Relaxed surfaces of Cs2NaNi3RhTe6 (R-3m)

Miller indices refer to the conventional cell with roughly a = 7.8 Å, c = 21.6 Å. A slab's termination, or an adsorbate's site, needn't be the most stable one. Unless it was free, the lattice is the bulk crystal's, which may come from another functional.

A (0001) slab (8 Cs, 4 Na, 12 Ni, 4 Rh and 24 Te atoms), relaxed in r2SCAN:
52
Lattice="7.8513 0 0 0 13.5989 0 0 0 30.6842" pbc="T T F"
Na 0 -0.001 8.492
Cs 0 4.694 9.266
Cs 3.926 11.164 9.303
Te 1.901 1.104 10.5
Te 5.95 1.104 10.5
Te 3.926 4.656 10.544
Te 0 11.394 10.504
Te 2.065 7.864 10.556
Te 5.787 7.864 10.556
Ni 0 2.251 11.723
Ni 1.949 12.475 11.726
Ni 5.902 12.475 11.726
Rh 3.926 2.286 11.763
Ni 1.981 5.669 11.793
Ni 5.87 5.669 11.793
Rh 0 9.042 11.786
Ni 3.926 9.04 11.801
Te 1.854 3.442 12.976
Te 5.997 3.442 12.976
Te 0 6.685 12.994
Te 2.058 10.271 12.991
Te 5.793 10.271 12.991
Te 3.926 13.471 12.967
Cs 0 -0.001 14.496
Cs 3.926 6.797 14.512
Na 3.926 11.33 15.332
Na 0 4.536 15.353
Cs 3.926 2.267 16.189
Cs 0 9.068 16.172
Te 0 2.394 17.718
Te 1.868 5.594 17.693
Te 5.984 5.594 17.693
Te 3.926 9.18 17.69
Te 2.071 12.423 17.708
Te 5.78 12.423 17.708
Ni 0 6.825 18.883
Rh 3.926 6.824 18.898
Ni 1.944 10.196 18.892
Ni 5.907 10.196 18.892
Rh 0 13.579 18.921
Ni 3.926 0.015 18.961
Ni 1.977 3.39 18.959
Ni 5.875 3.39 18.959
Te 1.861 8.001 20.129
Te 5.99 8.001 20.129
Te 0 11.209 20.14
Te 2.025 1.162 20.185
Te 5.827 1.162 20.185
Te 3.926 4.472 20.18
Cs 0 4.701 21.381
Cs 3.926 11.172 21.419
Na 3.926 2.268 22.192

A (0001) slab (4 Cs, 2 Na, 6 Ni, 2 Rh and 12 Te atoms), relaxed in r2SCAN with the first 6 atoms held:
26
Lattice="7.8513 0 0 -3.9257 6.7995 0 0 0 29.8389" pbc="T T F"
Te -1.863 3.458 12.986
Te 1.863 3.458 12.986
Te 0 6.684 12.986
Cs 0 0 14.497
Na 0 4.533 15.342
Cs 3.926 2.266 16.187
Na 0 0 8.503
Cs 0 4.533 9.37
Te 1.894 1.094 10.52
Te 5.957 1.094 10.52
Te 3.926 4.612 10.52
Ni 0 2.253 11.749
Ni -1.975 5.673 11.749
Ni 1.975 5.673 11.749
Rh 3.926 2.266 11.758
Te 0 2.386 17.66
Te -1.86 5.607 17.66
Te 1.86 5.607 17.66
Rh 0 0 18.837
Ni 3.926 0.019 18.853
Ni 1.979 3.39 18.853
Ni 5.872 3.39 18.853
Te 2.064 1.192 20.072
Te 5.787 1.192 20.072
Te 3.926 4.416 20.072
Cs 0 4.533 21.437
